Relaxed structures from a DFT study of these cases:
- RuO4 adsorbed on a full inhibitor layer of 2,2,6,6-tetramethyl-3,5-heptanedione (enol) (bound by Hthd + OH* → C11H19O2* + H2O; 1.4 per nm²) on amorphous SiO2 with 4.1 OH per nm²
- the reaction [C11H19O2]* + RuO4 → [C11H19O2]O2RuO2* at a full inhibitor layer of 2,2,6,6-tetramethyl-3,5-heptanedione (enol) (bound by Hthd + OH* → C11H19O2* + H2O; 1.4 per nm²) on amorphous SiO2 with 4.1 OH per nm²
- the reaction O-H* + RuO4 → O-RuO3(OH)* at a full inhibitor layer of 2,2,6,6-tetramethyl-3,5-heptanedione (enol) (bound by Hthd + OH* → C11H19O2* + H2O; 1.4 per nm²) on amorphous SiO2 with 4.1 OH per nm²
- RuO4 adsorbed on a full inhibitor layer of 2,2,6,6-tetramethyl-3,5-heptanedione (enol) (bound by Hthd + OH* → C11H19O2* + H2O; 1.4 per nm²), less one molecule per cell, on amorphous SiO2 with 4.1 OH per nm²
- the reaction [C11H19O2]* + RuO4 → [C11H19O2]O2RuO2* at a full inhibitor layer of 2,2,6,6-tetramethyl-3,5-heptanedione (enol) (bound by Hthd + OH* → C11H19O2* + H2O; 1.4 per nm²), less one molecule per cell, on amorphous SiO2 with 4.1 OH per nm²
- the reaction O-H* + RuO4 → O-RuO3(OH)* at a full inhibitor layer of 2,2,6,6-tetramethyl-3,5-heptanedione (enol) (bound by Hthd + OH* → C11H19O2* + H2O; 1.4 per nm²), less one molecule per cell, on amorphous SiO2 with 4.1 OH per nm²

They can include metastable forms and reference structures, such as a clean host or a free molecule. Learned potentials proposed many of the starting structures, and made any amorphous part.

A slab (C22H48O66RuSi29), relaxed in r2SCAN+rVV10 with the first 34 atoms held:
166
Lattice="12.0481 0 0 -0.1842 12.0409 0 0 0 27.5" pbc="T T F"
H 6.495 8.504 6
H 1.397 2.37 6.221
H 5.891 4.253 6.189
H 11.44 11.547 6.235
O 0.269 11.591 6.618
O 0.771 2.226 6.933
O 8.161 3.645 7.092
H 10.633 4.226 7.212
Si 6.606 3.958 7.436
Si 6.571 8.685 7.449
Si 0.771 0.764 7.654
O 7.192 10.182 7.743
H 2.94 4.14 7.884
Si 9.444 3.98 8.027
O 5.941 2.668 8.148
O 7.549 7.546 8.092
O 5.076 8.57 8.086
O 2.237 0.405 8.21
O 6.488 5.182 8.481
O 9.145 0.083 8.704
O 11.695 0.874 8.784
O 9.067 5.368 8.81
O 3.884 10.753 8.875
O 9.703 2.679 8.951
Si 7.654 6.183 8.968
Si 7.948 10.878 9
Si 3.326 0.06 9.347
Si 10.2 1.178 9.301
Si 4.285 9.267 9.312
O 8.806 9.659 9.647
O 2.968 8.441 9.835
O 6.863 11.426 10.101
O 5.329 9.28 10.562
O 2.308 11.819 10.685
Si 2.978 4.3 9.332
O 2.994 5.895 9.47
O 4.473 1.161 9.66
Si 5.344 2.524 9.654
O 4.341 3.735 9.988
O 1.75 3.624 10.154
O 7.34 6.456 10.532
Si 2.85 7.027 10.583
O 6.531 2.673 10.757
O 10.304 1.065 10.902
Si 9.204 9.506 11.222
O 1.413 6.801 11.307
O 10.685 10.058 11.478
O 11.736 3.193 11.647
O 4.137 7.033 11.584
Si 1.303 3.316 11.687
Si 7.09 11.496 11.71
O 9.042 3.177 11.764
O 9.012 7.996 11.753
Si 4.976 8.402 11.92
Si 10.422 2.295 11.956
Si 7.576 2.492 11.975
Si 7.687 7.086 11.978
Si 2.023 0.322 12.124
O 7.84 0.906 12.105
O 8.204 10.415 12.094
O 2.043 1.953 12.202
O 0.317 11.914 12.319
O 6.409 7.953 12.525
O 1.72 4.583 12.65
O 5.836 11.229 12.697
Si 1.195 6.128 12.772
Si 11.436 10.683 12.765
O 3.969 9.246 12.867
O 8.003 5.947 13.075
O 0.319 9.441 13.247
O 2.744 11.636 13.259
O 7.043 2.949 13.444
O 11.747 6.097 13.403
O 10.532 1.779 13.45
O 1.939 7.218 13.746
Si 3.369 10.297 13.944
O 10.435 11.304 13.879
H 9.601 3.816 14.191
H 5.258 5.469 14.277
Si 1.143 8.545 14.309
Si 5.924 11.361 14.343
Si 8.542 5.775 14.597
Si 10.193 0.668 14.662
O 6.083 0.891 14.683
Si 7.248 2.008 14.764
O 9.714 6.869 14.825
O 8.654 1.224 14.887
H 2.391 1.746 14.904
O 9.085 4.266 14.871
Si 11.297 6.561 14.919
O 2.273 9.543 14.888
O 7.159 10.525 14.931
O 4.555 10.741 14.929
H 3.636 5.339 14.962
H 1.16 3.009 15.133
H 5.5 7.848 15.142
C 4.698 5.205 15.174
O 0.039 7.941 15.331
H 4.881 4.151 15.396
H 7.919 10.937 15.36
O 11.434 1.386 15.603
C 1.938 2.428 15.626
O 7.287 6.096 15.562
H 3.833 7.727 15.73
H 2.714 3.116 15.966
O 11.668 5.406 15.98
C 4.879 7.57 15.994
O 6.959 2.822 16.147
O 9.62 11.598 16.131
H 9.362 8.773 16.213
C 0.212 0.809 16.431
C 5.085 6.091 16.37
H 8.869 3.281 16.743
H 10.998 5.319 16.684
C 6.56 5.923 16.66
H 2.876 0.069 16.813
C 1.388 1.667 16.837
H 5.128 8.232 16.827
C 10.501 11.097 16.915
H 8.058 9.652 17.017
C 11.804 11.612 16.977
C 9 9.13 17.176
O 6.735 0.486 17.275
H 3.151 5.85 17.265
H 0.028 3.276 17.402
O 9.363 5.652 17.374
C 2.508 0.851 17.481
O 8.925 2.785 17.585
C 4.197 5.741 17.561
H 11.762 8.73 17.597
H 0.48 11.154 17.625
H 3.345 1.518 17.703
H 8.796 8.259 17.795
Ru 7.218 1.975 17.904
C 0.819 2.679 17.855
H 4.353 4.709 17.886
C 7.081 5.723 17.903
C 10.028 10.026 17.874
H 1.621 3.352 18.169
C 8.484 5.65 18.242
H 2.198 0.393 18.422
H 4.369 6.406 18.41
C 11.197 9.192 18.407
O 5.924 2.853 18.527
H 0.422 2.17 18.737
H 6.368 5.643 18.707
H 8.478 11.316 18.699
H 10.802 8.397 19.038
H 11.874 9.783 19.025
C 9.351 10.761 19.046
O 8.047 1.484 19.302
H 10.932 6.217 19.336
H 10.676 4.476 19.435
H 10.034 11.459 19.535
C 8.87 5.632 19.733
H 9.016 10.03 19.785
C 10.379 5.437 19.859
H 8.941 7.813 19.863
H 8.502 3.531 20.164
H 7.371 7.13 20.288
H 7.075 4.554 20.408
C 8.449 6.974 20.353
C 8.161 4.509 20.498
H 10.666 5.454 20.913
H 8.732 6.987 21.409
H 8.407 4.598 21.559

A slab (C22H48O66RuSi29), relaxed in r2SCAN+rVV10 with the first 34 atoms held:
166
Lattice="12.0481 0 0 -0.1842 12.0409 0 0 0 27.5" pbc="T T F"
H 6.495 8.504 6
H 1.397 2.37 6.221
H 5.891 4.253 6.189
H 11.44 11.547 6.235
O 0.269 11.591 6.618
O 0.771 2.226 6.933
O 8.161 3.645 7.092
H 10.633 4.226 7.212
Si 6.606 3.958 7.436
Si 6.571 8.685 7.449
Si 0.771 0.764 7.654
O 7.192 10.182 7.743
H 2.94 4.14 7.884
Si 9.444 3.98 8.027
O 5.941 2.668 8.148
O 7.549 7.546 8.092
O 5.076 8.57 8.086
O 2.237 0.405 8.21
O 6.488 5.182 8.481
O 9.145 0.083 8.704
O 11.695 0.874 8.784
O 9.067 5.368 8.81
O 3.884 10.753 8.875
O 9.703 2.679 8.951
Si 7.654 6.183 8.968
Si 7.948 10.878 9
Si 3.326 0.06 9.347
Si 10.2 1.178 9.301
Si 4.285 9.267 9.312
O 8.806 9.659 9.647
O 2.968 8.441 9.835
O 6.863 11.426 10.101
O 5.329 9.28 10.562
O 2.308 11.819 10.685
Si 2.979 4.299 9.333
O 2.989 5.894 9.473
O 4.473 1.162 9.661
Si 5.347 2.525 9.657
O 4.345 3.736 9.988
O 1.754 3.62 10.157
O 7.337 6.456 10.532
Si 2.847 7.027 10.585
O 6.534 2.674 10.762
O 10.304 1.063 10.901
Si 9.204 9.505 11.221
O 1.412 6.801 11.316
O 10.688 10.05 11.474
O 11.737 3.192 11.647
O 4.136 7.033 11.584
Si 1.303 3.313 11.689
Si 7.089 11.494 11.709
O 9.047 3.171 11.784
O 9.011 7.995 11.751
Si 4.973 8.403 11.92
Si 10.429 2.286 11.962
Si 7.578 2.487 11.982
Si 7.682 7.091 11.975
Si 2.025 0.32 12.125
O 7.844 0.902 12.101
O 8.204 10.413 12.093
O 2.042 1.951 12.207
O 0.321 11.905 12.315
O 6.407 7.958 12.524
O 1.717 4.58 12.654
O 5.834 11.237 12.697
Si 1.195 6.124 12.78
Si 11.447 10.668 12.759
O 3.966 9.246 12.865
O 7.994 5.956 13.079
O 0.336 9.426 13.228
O 2.749 11.636 13.26
O 10.563 1.754 13.449
O 11.748 6.095 13.417
O 7.041 2.933 13.454
O 1.944 7.209 13.755
Si 3.371 10.297 13.945
O 10.45 11.277 13.883
H 9.605 3.856 14.207
H 5.328 5.435 14.246
Si 1.152 8.543 14.307
Si 5.929 11.352 14.345
Si 8.536 5.811 14.599
Si 10.206 0.644 14.656
O 6.093 0.875 14.717
Si 7.26 1.989 14.771
O 9.71 6.901 14.819
O 8.669 1.207 14.862
O 9.082 4.302 14.885
H 3.692 5.25 14.884
Si 11.29 6.578 14.925
O 2.276 9.544 14.889
O 7.169 10.506 14.904
O 4.56 10.732 14.93
H 2.358 1.631 14.953
C 4.751 5.142 15.124
H 1.187 2.954 15.154
H 5.447 7.817 15.159
H 4.954 4.09 15.336
O 0.042 7.953 15.33
H 7.921 10.905 15.361
O 11.438 1.347 15.611
O 7.303 6.137 15.588
C 1.94 2.351 15.66
H 3.774 7.612 15.703
H 2.749 3.01 15.981
O 11.641 5.426 15.997
C 4.819 7.496 15.991
O 9.598 11.562 16.12
O 7.015 2.805 16.159
C 5.08 6.019 16.344
H 9.185 8.769 16.281
C 0.176 0.792 16.494
H 8.956 3.373 16.594
H 10.989 5.372 16.72
C 6.555 5.908 16.662
H 5.019 8.151 16.842
H 2.805 0.009 16.941
C 1.359 1.644 16.89
C 10.44 11.089 16.959
H 7.952 9.76 17.073
C 11.731 11.626 17.082
H 3.142 5.672 17.195
C 8.856 9.177 17.237
O 7.008 0.466 17.319
O 9.091 2.885 17.434
H 0.017 3.289 17.387
C 4.186 5.606 17.51
O 9.36 5.77 17.459
H 11.658 8.713 17.526
C 2.456 0.827 17.575
H 3.308 1.48 17.774
H 4.385 4.576 17.819
H 0.373 11.19 17.781
Ru 7.465 1.988 17.892
C 0.799 2.7 17.866
C 7.057 5.71 17.912
H 8.595 8.341 17.882
C 9.947 10.014 17.906
H 1.607 3.374 18.159
C 8.453 5.687 18.291
H 4.31 6.262 18.375
C 11.104 9.121 18.371
H 2.128 0.416 18.532
O 6.183 2.8 18.617
H 6.328 5.581 18.695
H 0.39 2.23 18.763
H 8.477 11.335 18.822
H 10.698 8.284 18.937
H 11.796 9.651 19.027
C 9.345 10.742 19.124
O 8.438 1.56 19.217
H 10.552 4.403 19.54
H 10.889 6.132 19.476
H 10.069 11.403 19.602
C 8.791 5.635 19.797
H 8.985 7.807 19.944
H 9.008 10.005 19.855
C 10.285 5.371 19.969
H 8.291 3.557 20.238
H 7.353 7.217 20.273
C 8.416 7 20.4
H 6.927 4.667 20.455
C 8.007 4.559 20.556
H 10.537 5.361 21.032
H 8.637 6.993 21.47
H 8.248 4.639 21.619

A slab (C22H48O62Si29), relaxed in r2SCAN+rVV10 with the first 34 atoms held:
161
Lattice="12.0481 0 0 -0.1842 12.0409 0 0 0 30" pbc="T T F"
H 6.495 8.504 6
H 1.397 2.37 6.221
H 5.891 4.253 6.189
H 11.44 11.547 6.236
O 0.269 11.591 6.618
O 0.771 2.226 6.933
O 8.161 3.645 7.092
H 10.633 4.226 7.212
Si 6.606 3.958 7.436
Si 6.571 8.685 7.449
Si 0.771 0.764 7.654
O 7.192 10.182 7.744
H 2.94 4.14 7.884
Si 9.444 3.98 8.027
O 5.941 2.668 8.148
O 7.549 7.546 8.092
O 5.076 8.57 8.086
O 2.237 0.405 8.21
O 6.488 5.182 8.481
O 9.145 0.083 8.704
O 11.695 0.874 8.784
O 9.067 5.368 8.81
O 3.884 10.753 8.875
O 9.703 2.679 8.951
Si 7.654 6.183 8.968
Si 7.948 10.878 9.001
Si 3.326 0.06 9.346
Si 10.2 1.178 9.301
Si 4.285 9.267 9.312
O 8.806 9.659 9.647
O 2.968 8.441 9.835
O 6.863 11.426 10.101
O 5.329 9.28 10.562
O 2.308 11.819 10.685
Si 2.99 4.29 9.334
O 3.011 5.888 9.465
O 4.474 1.158 9.66
Si 5.357 2.516 9.66
O 4.353 3.729 9.992
O 1.763 3.614 10.161
O 7.313 6.463 10.522
Si 2.862 7.021 10.572
O 6.543 2.648 10.762
O 10.327 1.072 10.899
Si 9.195 9.492 11.219
O 1.427 6.794 11.298
O 10.681 10.028 11.482
O 4.142 7.034 11.583
O 11.733 3.209 11.653
Si 1.297 3.305 11.688
O 9.009 7.978 11.739
Si 7.093 11.492 11.717
O 9.05 3.157 11.787
Si 4.977 8.403 11.919
Si 10.433 2.289 11.977
Si 7.591 2.465 11.986
Si 7.671 7.089 11.961
Si 2.018 0.303 12.127
O 7.893 0.883 12.078
O 8.182 10.381 12.099
O 2.016 1.934 12.213
O 0.331 11.845 12.333
O 6.409 7.964 12.526
O 1.73 4.57 12.653
Si 1.214 6.115 12.756
Si 11.44 10.624 12.774
O 5.859 11.288 12.752
O 3.985 9.248 12.876
O 7.969 5.944 13.051
O 0.299 9.364 13.262
O 2.756 11.627 13.255
O 10.633 1.689 13.431
O 7.014 2.871 13.446
O 11.753 6.112 13.357
O 1.962 7.188 13.747
Si 3.378 10.296 13.949
O 10.443 11.222 13.903
H 5.247 5.635 14.164
Si 1.161 8.506 14.322
Si 5.934 11.376 14.405
Si 10.214 0.616 14.63
Si 8.533 5.821 14.556
O 8.697 1.198 14.838
Si 7.293 1.999 14.809
O 9.055 4.299 14.779
H 3.636 5.395 14.84
O 9.714 6.907 14.779
O 6.133 0.872 14.875
Si 11.288 6.558 14.86
O 2.275 9.531 14.883
O 4.546 10.749 14.948
H 2.414 1.313 14.986
C 4.702 5.277 15.037
O 7.13 10.487 15.012
H 1.311 2.699 15.098
H 4.92 4.216 15.168
H 9.945 4.215 15.153
H 5.447 7.935 15.223
O 0.083 7.869 15.366
H 7.935 10.9 15.358
O 7.275 6.208 15.519
O 11.449 1.262 15.63
C 2.024 2.086 15.649
H 3.782 7.731 15.787
O 11.546 5.297 15.858
H 2.863 2.717 15.95
C 4.828 7.576 16.045
O 7.075 2.885 16.148
O 9.54 11.53 16.121
H 7.735 3.581 16.234
C 5.064 6.077 16.301
C 0.147 0.685 16.533
H 8.467 9.15 16.498
C 6.538 5.91 16.582
H 10.994 5.342 16.663
C 1.387 1.473 16.902
H 5.058 8.174 16.93
H 9.982 8.332 16.885
C 10.303 11.097 17.042
H 2.518 11.78 17.036
H 3.135 5.729 17.169
C 11.619 11.572 17.181
H 0.205 3.259 17.292
O 9.347 5.551 17.302
C 9.155 8.902 17.303
C 4.182 5.606 17.455
C 2.419 0.611 17.629
H 4.349 4.549 17.676
H 3.321 1.205 17.792
C 0.903 2.611 17.823
C 7.051 5.561 17.796
H 0.219 11.149 17.927
H 7.751 11.183 17.921
H 8.628 8.26 18.014
C 9.667 10.145 18.041
H 1.762 3.214 18.125
C 8.441 5.401 18.132
H 4.347 6.19 18.363
H 2.064 0.276 18.606
H 6.33 5.353 18.569
H 0.421 2.217 18.721
H 11.492 9.164 18.715
C 8.483 10.896 18.676
H 8.664 2.868 19.068
H 10.782 4.282 19.077
C 10.641 9.706 19.134
H 8.819 11.798 19.195
H 7.996 10.243 19.402
C 8.785 4.988 19.568
H 10.722 5.976 19.563
H 7.154 3.527 19.697
H 11.013 10.55 19.719
C 8.24 3.568 19.792
C 10.3 4.988 19.754
H 10.123 9.031 19.817
H 8.501 6.982 20.399
H 7.06 5.966 20.508
C 8.149 5.962 20.568
H 8.508 3.229 20.796
H 10.544 4.7 20.779
H 8.427 5.673 21.585

A slab (C22H48O66RuSi29), relaxed in r2SCAN+rVV10 with the first 34 atoms held:
166
Lattice="12.0481 0 0 -0.1842 12.0409 0 0 0 27.5" pbc="T T F"
H 6.495 8.504 6
H 1.397 2.37 6.221
H 5.891 4.253 6.189
H 11.44 11.547 6.235
O 0.269 11.591 6.618
O 0.771 2.226 6.933
O 8.161 3.645 7.092
H 10.633 4.226 7.212
Si 6.606 3.958 7.436
Si 6.571 8.685 7.449
Si 0.771 0.764 7.654
O 7.192 10.182 7.743
H 2.94 4.14 7.884
Si 9.444 3.98 8.027
O 5.941 2.668 8.148
O 7.549 7.546 8.092
O 5.076 8.57 8.086
O 2.237 0.405 8.21
O 6.488 5.182 8.481
O 9.145 0.083 8.704
O 11.695 0.874 8.784
O 9.067 5.368 8.81
O 3.884 10.753 8.875
O 9.703 2.679 8.951
Si 7.654 6.183 8.968
Si 7.948 10.878 9
Si 3.326 0.06 9.347
Si 10.2 1.178 9.301
Si 4.285 9.267 9.312
O 8.806 9.659 9.647
O 2.968 8.441 9.835
O 6.863 11.426 10.101
O 5.329 9.28 10.562
O 2.308 11.819 10.685
Si 2.988 4.298 9.335
O 2.999 5.894 9.485
O 4.473 1.16 9.662
Si 5.353 2.519 9.657
O 4.352 3.733 9.99
O 1.762 3.623 10.161
O 7.327 6.452 10.532
Si 2.846 7.03 10.59
O 6.546 2.658 10.751
O 10.339 1.075 10.896
Si 9.198 9.493 11.22
O 1.41 6.803 11.321
O 10.682 10.03 11.485
O 11.727 3.23 11.635
O 4.125 7.046 11.602
Si 1.289 3.316 11.685
O 9.014 7.979 11.741
Si 7.103 11.497 11.715
O 9.058 3.165 11.78
Si 4.972 8.412 11.921
O 7.922 0.886 12.033
Si 10.441 2.295 11.969
Si 7.604 2.462 11.96
Si 7.673 7.096 11.968
Si 2.021 0.312 12.125
O 8.183 10.379 12.101
O 2.004 1.942 12.203
O 0.344 11.832 12.331
O 6.409 7.977 12.514
O 1.708 4.577 12.662
Si 1.196 6.121 12.781
Si 11.456 10.612 12.775
O 5.881 11.327 12.771
O 3.985 9.286 12.857
O 7.966 5.987 13.098
O 0.307 9.342 13.249
O 2.769 11.663 13.263
O 10.669 1.689 13.415
O 7.022 2.835 13.426
O 11.744 6.116 13.427
O 1.965 7.186 13.763
Si 3.387 10.324 13.945
O 10.483 11.209 13.925
H 5.36 5.315 14.305
Si 1.177 8.515 14.327
Si 5.957 11.371 14.425
Si 10.282 0.62 14.632
Si 8.528 5.842 14.602
O 9.16 4.338 14.748
O 8.726 1.13 14.756
H 2.246 1.614 14.805
Si 7.344 1.957 14.771
O 6.169 0.862 14.939
H 3.726 5.165 14.95
Si 11.278 6.598 14.922
O 9.698 6.939 14.878
O 2.281 9.556 14.872
O 4.558 10.76 14.948
H 5.703 7.842 14.958
O 7.142 10.457 15.017
H 10.072 4.27 15.069
H 3.954 7.613 15.064
H 1.261 3.027 15.213
C 4.785 5.147 15.215
H 7.983 10.85 15.284
O 0.106 7.894 15.389
O 11.564 1.311 15.557
C 2 2.322 15.595
H 5.027 4.148 15.585
O 7.305 5.987 15.62
C 4.88 7.612 15.634
H 2.909 2.874 15.84
H 7.992 3.605 15.871
O 11.518 5.339 15.939
O 7.307 2.936 16.063
O 9.635 11.631 16.157
C 5.047 6.232 16.268
H 4.83 8.401 16.385
H 9.243 8.961 16.531
C 0.207 0.863 16.569
H 2.54 11.843 16.642
H 10.979 5.353 16.745
C 6.535 6.118 16.749
C 1.503 1.604 16.849
H 3.024 6.178 16.945
H 10.852 8.736 17.235
C 10.34 11.331 17.176
C 2.582 0.629 17.34
H 3.53 1.165 17.416
C 4.018 6.069 17.389
O 6.957 7.349 17.389
C 11.616 11.88 17.37
C 9.813 8.978 17.46
H 7.645 10.605 17.495
H 9.186 2.016 17.592
H 0.527 3.411 17.58
H 6.106 4.173 17.65
O 9.127 5.199 17.583
C 6.742 5.039 17.822
C 1.221 2.652 17.943
H 4.058 5.081 17.855
C 8.196 4.586 18.067
H 9.419 8.209 18.124
C 9.721 10.351 18.148
H 10.425 3.112 18.236
H 2.158 3.151 18.199
H 4.106 6.827 18.166
H 0.159 11.572 18.214
H 2.356 0.215 18.324
C 8.254 10.741 18.387
H 6.808 2.13 18.464
C 9.535 2.537 18.486
H 8.169 11.78 18.712
H 0.814 2.193 18.846
C 8.437 3.442 19.056
O 6.344 5.613 19.081
H 9.813 1.793 19.236
Ru 6.724 7.439 19.235
H 7.847 10.115 19.183
C 7.189 2.617 19.363
H 11.484 9.943 19.374
C 10.459 10.299 19.486
O 5.357 8.353 19.583
H 6.4 3.224 19.809
O 8.193 7.586 20.047
H 10.48 11.276 19.977
H 7.45 1.838 20.084
H 9.847 4.704 20.144
H 9.941 9.599 20.142
C 8.951 4.116 20.344
H 8.196 4.772 20.781
H 9.195 3.34 21.073

A slab (C22H48O66RuSi29), relaxed in r2SCAN+rVV10 with the first 34 atoms held:
166
Lattice="12.0481 0 0 -0.1842 12.0409 0 0 0 27.5" pbc="T T F"
H 6.495 8.504 6
H 1.397 2.37 6.221
H 5.891 4.253 6.189
H 11.44 11.547 6.235
O 0.269 11.591 6.618
O 0.771 2.226 6.933
O 8.161 3.645 7.092
H 10.633 4.226 7.212
Si 6.606 3.958 7.436
Si 6.571 8.685 7.449
Si 0.771 0.764 7.654
O 7.192 10.182 7.743
H 2.94 4.14 7.884
Si 9.444 3.98 8.027
O 5.941 2.668 8.148
O 7.549 7.546 8.092
O 5.076 8.57 8.086
O 2.237 0.405 8.21
O 6.488 5.182 8.481
O 9.145 0.083 8.704
O 11.695 0.874 8.784
O 9.067 5.368 8.81
O 3.884 10.753 8.875
O 9.703 2.679 8.951
Si 7.654 6.183 8.968
Si 7.948 10.878 9
Si 3.326 0.06 9.347
Si 10.2 1.178 9.301
Si 4.285 9.267 9.312
O 8.806 9.659 9.647
O 2.968 8.441 9.835
O 6.863 11.426 10.101
O 5.329 9.28 10.562
O 2.308 11.819 10.685
Si 2.989 4.298 9.336
O 2.999 5.894 9.484
O 4.474 1.16 9.662
Si 5.355 2.519 9.658
O 4.354 3.734 9.991
O 1.763 3.623 10.161
O 7.326 6.452 10.531
Si 2.847 7.03 10.59
O 6.548 2.656 10.751
O 10.339 1.073 10.897
Si 9.198 9.493 11.22
O 1.411 6.805 11.322
O 10.68 10.034 11.486
O 11.729 3.226 11.636
O 4.127 7.045 11.601
Si 1.291 3.315 11.686
O 9.017 7.976 11.741
Si 7.101 11.495 11.716
O 9.061 3.161 11.785
Si 4.973 8.411 11.921
O 7.923 0.883 12.035
Si 10.444 2.29 11.973
Si 7.606 2.459 11.961
Si 7.673 7.095 11.968
Si 2.023 0.313 12.125
O 8.179 10.375 12.102
O 2.01 1.943 12.205
O 0.343 11.839 12.332
O 6.411 7.979 12.512
O 1.704 4.578 12.664
Si 1.192 6.122 12.781
Si 11.458 10.616 12.775
O 5.878 11.326 12.771
O 3.987 9.28 12.862
O 7.958 5.982 13.096
O 0.317 9.347 13.239
O 2.772 11.654 13.255
O 10.677 1.686 13.42
O 7.023 2.834 13.427
O 11.737 6.119 13.421
O 1.96 7.185 13.765
Si 3.387 10.319 13.948
O 10.488 11.207 13.931
H 5.363 5.252 14.315
Si 1.175 8.518 14.324
Si 5.956 11.37 14.426
Si 10.282 0.618 14.637
Si 8.521 5.835 14.6
O 9.164 4.335 14.743
O 8.728 1.13 14.755
Si 7.346 1.956 14.772
O 6.171 0.86 14.941
H 2.403 1.313 14.883
H 3.719 5.134 14.945
Si 11.268 6.606 14.913
O 9.686 6.941 14.87
H 5.704 7.795 14.916
O 2.28 9.554 14.876
H 1.391 2.761 15.032
H 3.953 7.586 15.03
O 7.142 10.454 15.013
O 4.556 10.762 14.95
H 10.075 4.272 15.068
C 4.775 5.111 15.222
H 7.977 10.848 15.301
O 0.092 7.905 15.378
O 11.543 1.308 15.585
C 2.098 2.116 15.553
H 5.001 4.118 15.616
O 7.302 5.966 15.623
C 4.88 7.585 15.598
H 2.987 2.701 15.793
H 7.999 3.601 15.876
O 11.51 5.353 15.936
O 7.311 2.934 16.064
O 9.617 11.616 16.162
C 5.038 6.215 16.255
H 4.841 8.387 16.336
C 0.217 0.805 16.554
H 9.28 8.884 16.555
H 10.976 5.367 16.745
C 6.523 6.104 16.746
C 1.502 1.557 16.847
H 3.013 6.173 16.926
H 2.548 11.795 16.953
C 10.344 11.278 17.152
H 0.447 3.414 17.279
H 10.884 8.689 17.282
C 11.646 11.781 17.309
C 4.005 6.076 17.376
O 6.94 7.338 17.384
C 2.534 0.657 17.535
C 9.84 8.927 17.489
H 7.645 10.503 17.48
H 3.473 1.206 17.624
H 9.197 2.025 17.607
H 6.084 4.163 17.65
O 9.109 5.173 17.593
C 1.141 2.734 17.774
C 6.721 5.028 17.824
H 4.044 5.101 17.868
H 2.052 3.292 18.003
C 8.173 4.568 18.077
H 4.09 6.853 18.135
C 9.726 10.316 18.144
H 0.213 11.425 18.116
H 9.445 8.17 18.168
H 10.415 3.109 18.31
H 6.791 2.105 18.444
C 8.254 10.693 18.364
H 2.228 0.365 18.542
C 9.517 2.53 18.521
H 8.151 11.745 18.637
H 0.703 2.385 18.712
C 8.401 3.426 19.071
O 6.318 5.607 19.077
Ru 6.714 7.431 19.231
H 7.857 10.101 19.191
H 9.768 1.771 19.267
C 7.151 2.592 19.352
H 11.484 9.951 19.397
C 10.457 10.307 19.488
O 5.358 8.357 19.587
H 6.349 3.192 19.783
H 10.471 11.298 19.949
O 8.186 7.552 20.039
H 7.404 1.814 20.075
H 9.777 4.702 20.189
H 9.937 9.624 20.162
C 8.884 4.101 20.371
H 8.113 4.745 20.798
H 9.126 3.325 21.1
